Relaxed point defects in LiMoO2 (C2/m)

Each is one defect in a periodic cell, named by the atoms that it adds and removes. Nearby atoms may have rearranged, and its site needn't be the most stable one. Unless it was free, the lattice is the bulk crystal's, which may come from another functional.

One O vacancy (Li20Mo20O39), relaxed in r2SCAN+U:
79
Lattice="10.1833 0.0005 -0.2043 -4.2439 -7.9549 -4.9473 -6.793 -15.9091 -19.9926" pbc="T T T"
O -2.968 -22.265 -24.006
Mo -9.388 -22.356 -23.348
O -0.518 -20.742 -22.968
Li -7.083 -20.723 -22.12
O -3.42 -20.685 -21.49
O -8.506 -19.091 -21.387
Mo 0.361 -17.504 -21.006
Mo -4.737 -19.086 -20.923
O -0.965 -19.1 -20.444
O -6.055 -17.481 -20.354
Li 2.722 -15.907 -19.975
Li -2.387 -17.438 -19.698
Li -7.481 -19.091 -19.601
O 1.277 -17.51 -19.06
O -3.761 -15.91 -19.008
Mo -0.033 -15.91 -18.48
Mo -5.144 -17.418 -18.4
O -1.372 -17.496 -17.915
O -1.372 -14.325 -17.914
Li 2.266 -14.058 -17.252
Li -2.79 -15.911 -17.188
O 0.802 -15.911 -16.518
O -4.236 -14.31 -16.474
Mo 4.613 -12.735 -16.071
Mo -5.579 -15.91 -16.029
Mo -0.499 -14.317 -15.953
O 3.298 -14.339 -15.528
O -1.83 -15.911 -15.382
O -1.814 -12.709 -15.389
Li -3.266 -14.372 -14.663
Li 1.826 -12.634 -14.742
O 0.378 -14.303 -14.004
O 0.392 -11.137 -14.026
O -4.678 -12.73 -13.917
Mo 4.18 -11.142 -13.551
Mo -6.008 -14.325 -13.369
Mo -0.933 -12.706 -13.433
O 2.853 -12.729 -12.982
O -2.214 -11.076 -12.869
Li 1.406 -11.1 -12.226
Li -3.682 -12.88 -12.125
Li -3.674 -9.803 -12.101
O -0.018 -12.728 -11.493
O 0.009 -9.554 -11.526
O -5.115 -11.137 -11.392
Mo 3.744 -9.55 -11.006
Mo -1.326 -11.128 -10.919
O 2.431 -11.16 -10.442
O -2.641 -9.525 -10.376
Li 6.149 -7.96 -9.903
Li 0.977 -9.479 -9.716
Li -4.112 -11.237 -9.592
O 4.622 -9.561 -9.057
O -0.464 -7.956 -9.012
Mo 3.325 -7.955 -8.493
Mo -1.764 -9.542 -8.422
O 1.996 -9.548 -7.905
O 1.995 -6.361 -7.904
O -3.082 -7.956 -7.835
Li 5.678 -6.322 -7.334
Li 0.571 -7.952 -7.198
Li -4.505 -9.594 -7.132
O 4.213 -7.954 -6.551
O -0.853 -6.367 -6.467
Mo 7.996 -4.782 -6.082
Mo 2.91 -6.359 -5.959
Mo -2.176 -7.957 -5.892
O 6.678 -6.386 -5.513
O 1.593 -7.955 -5.383
O 1.584 -4.764 -5.398
Li 5.252 -4.765 -4.761
Li 0.162 -6.433 -4.652
O 3.81 -3.182 -4.022
O -1.304 -4.774 -3.928
Mo 2.485 -4.769 -3.452
Mo 7.556 -3.203 -3.54
O 1.157 -3.182 -2.882
Li 4.806 -3.027 -2.231
O 3.39 -1.592 -1.52
